Relaxed structures from a DFT study of the reaction RuO4 → RuO3* + O* (dissociative adsorption) on bare Mo(110)

They can include metastable forms and reference structures, such as a clean host or a free molecule. Learned potentials proposed many of the starting structures, and made any amorphous part.

A slab (Mo64O4Ru), relaxed in r2SCAN+rVV10 with the first 32 atoms held:
69
Lattice="10.8912 0 0 -3.6304 10.2683 0 0 0 20" pbc="T T F"
Mo 0.908 1.284 6
Mo 3.63 1.284 6
Mo 6.353 1.284 6
Mo 9.076 1.284 6
Mo 0 3.851 6
Mo 2.723 3.851 6
Mo 5.446 3.851 6
Mo 8.168 3.851 6
Mo -0.908 6.418 6
Mo 1.815 6.418 6
Mo 4.538 6.418 6
Mo 7.261 6.418 6
Mo -1.815 8.985 6
Mo 0.908 8.985 6
Mo 3.63 8.985 6
Mo 6.353 8.985 6
Mo 0 0 8.223
Mo 2.723 0 8.223
Mo 5.446 0 8.223
Mo 8.168 0 8.223
Mo -0.908 2.567 8.223
Mo 1.815 2.567 8.223
Mo 4.538 2.567 8.223
Mo 7.261 2.567 8.223
Mo -1.815 5.134 8.223
Mo 0.908 5.134 8.223
Mo 3.63 5.134 8.223
Mo 6.353 5.134 8.223
Mo -2.723 7.701 8.223
Mo 0 7.701 8.223
Mo 2.723 7.701 8.223
Mo 5.446 7.701 8.223
Mo 9.062 1.246 10.43
Mo -0.907 6.431 10.425
Mo 1.847 6.446 10.415
Mo 6.354 8.945 10.424
Mo -1.839 8.985 10.438
Mo 3.641 8.977 10.44
Mo 0.901 1.266 10.457
Mo 3.605 1.3 10.485
Mo 6.335 1.302 10.466
Mo 0.001 3.843 10.489
Mo 8.171 3.84 10.486
Mo 2.722 3.866 10.485
Mo 5.438 3.866 10.46
Mo 4.552 6.405 10.452
Mo 7.278 6.404 10.467
Mo 0.895 9.01 10.462
Mo -0.015 7.736 12.55
Mo 4.542 10.241 12.538
Mo 9.926 2.404 12.633
Mo 6.251 5.153 12.58
Mo 0.923 5.324 12.595
Mo -2.701 7.684 12.575
Mo 2.721 7.726 12.554
Mo 5.44 7.692 12.584
Mo -3.596 10.224 12.635
Mo 1.907 10.232 12.615
Mo 2.774 0.054 12.653
Mo 4.577 2.536 12.656
Mo 7.272 2.612 12.672
Mo -1.761 5.123 12.709
Mo 3.62 5.071 12.695
Mo 1.656 2.684 12.78
O 4.2 0.915 13.819
O 0.437 1.429 13.922
O 8.779 3.513 13.995
O 2.063 4.308 14.028
Ru -0.058 3.996 14.326
